Relaxed surfaces of PtHfTiSr3O9 (P21/c)

Miller indices refer to the conventional cell with roughly a = 13.8 Å, b = 5.6 Å, c = 9.7 Å, beta = 90.2°. A slab's termination, or an adsorbate's site, needn't be the most stable one. Unless it was free, the lattice is the bulk crystal's, which may come from another functional.

A (21-1) slab (8 Hf, 72 O, 8 Pt, 24 Sr and 8 Ti atoms), relaxed in r2SCAN with the first 60 atoms held:
120
Lattice="11.2517 0 0 5.6005 16.8866 0 0 0 21.7302" pbc="T T F"
O 6.892 7.183 8.312
O 6.891 12.892 8.348
O 12.549 12.859 8.301
O 9.696 1.269 8.404
O 1.319 1.517 8.39
O 6.931 1.531 8.41
O 1.588 4.293 8.426
O 4.024 6.873 8.395
O 12.489 7.212 8.353
O 7.216 10.026 8.351
O 9.646 12.598 8.384
O 12.765 15.6 8.404
Pt 0 0 8.547
Pt 5.626 0 8.547
Pt 2.8 8.443 8.547
Pt 8.426 8.443 8.547
Hf 5.61 11.286 8.532
Hf 11.239 11.283 8.528
Ti 8.402 14.094 8.52
Ti 14.028 14.095 8.521
Ti 2.825 2.792 8.574
Ti 8.45 2.792 8.574
Hf 5.613 5.604 8.566
Hf 11.242 5.601 8.562
O 4.088 1.287 8.69
O 9.962 3.995 8.747
O 7.207 4.288 8.71
O 9.636 6.86 8.743
O 4.363 9.675 8.741
O 12.828 10.013 8.7
O 15.264 12.594 8.668
O 9.921 15.355 8.684
O 15.533 15.369 8.704
O 7.157 15.617 8.691
O 4.303 4.028 8.793
O 9.96 9.703 8.783
Sr 8.472 0.011 10.427
Sr 5.649 14.123 10.443
O 5.878 0.032 10.544
Sr 2.765 0.092 10.542
O 11.283 0.217 10.546
O 8.419 2.579 10.531
Sr 5.686 2.703 10.535
O 2.572 2.764 10.532
O 2.76 8.108 10.521
O 8.153 8.368 10.524
Sr 11.288 8.372 10.501
Sr 8.466 11.233 10.465
O 8.382 13.848 10.455
O 13.812 14.054 10.459
Sr 11.22 14.178 10.522
Sr 11.23 2.784 10.65
Sr 2.831 5.504 10.554
Sr 8.402 5.559 10.633
O 11.491 5.628 10.618
O 5.669 5.834 10.622
Sr 5.585 8.449 10.611
O 5.898 11.314 10.553
Sr 14.015 11.31 10.575
O 11.291 11.574 10.556
O 5.502 5.3 6.538
O 11.006 5.465 6.535
O 8.661 8.503 6.53
O 14.114 8.676 6.533
O 11.135 11.014 6.519
O 5.356 11.172 6.525
O 5.566 16.77 6.525
O 11.073 16.868 6.527
O 14.264 14.182 6.61
O 8.488 14.309 6.608
O 3.023 2.843 6.691
O 8.498 2.98 6.699
Sr 2.88 5.492 6.703
Sr 11.19 8.492 6.699
Sr 8.52 11.188 6.66
Sr 5.551 14.237 6.747
Sr 5.567 2.769 6.781
Sr 11.13 2.805 6.817
Sr 8.442 5.616 6.79
Sr 5.459 8.55 6.759
Sr 14.061 11.271 6.75
Sr 11.11 14.281 6.782
Sr 14.069 16.832 6.758
Sr 2.808 0.002 6.856
O 4.183 9.86 12.242
O 9.828 9.862 12.215
O 4.27 12.714 12.231
O 9.831 15.579 12.25
O 4.264 1.412 12.282
O 4.225 4.215 12.263
O 6.974 4.159 12.303
O 9.837 4.224 12.29
O 9.906 6.968 12.348
O 12.605 9.792 12.278
O 6.938 15.509 12.315
O 15.461 15.565 12.272
Ti 5.668 0.03 12.353
Ti 11.254 0.051 12.354
Pt 2.813 2.789 12.428
Pt 8.432 2.774 12.433
Ti 5.639 5.601 12.43
Ti 11.306 5.574 12.434
Pt 5.629 11.255 12.432
Pt 11.253 11.261 12.425
Hf 8.418 14.065 12.43
Hf 14.031 14.107 12.431
O 1.414 1.342 12.535
O 7.015 1.359 12.541
O 9.899 1.404 12.504
O 12.609 4.183 12.525
Hf 2.794 8.356 12.463
Hf 8.419 8.395 12.459
O 9.905 12.717 12.503
O 4.285 6.958 12.61
O 6.96 9.782 12.572
O 7.036 12.633 12.583
O 12.707 12.602 12.578
O 12.546 15.505 12.557
O 7.03 6.873 12.673
O 12.608 6.925 12.71
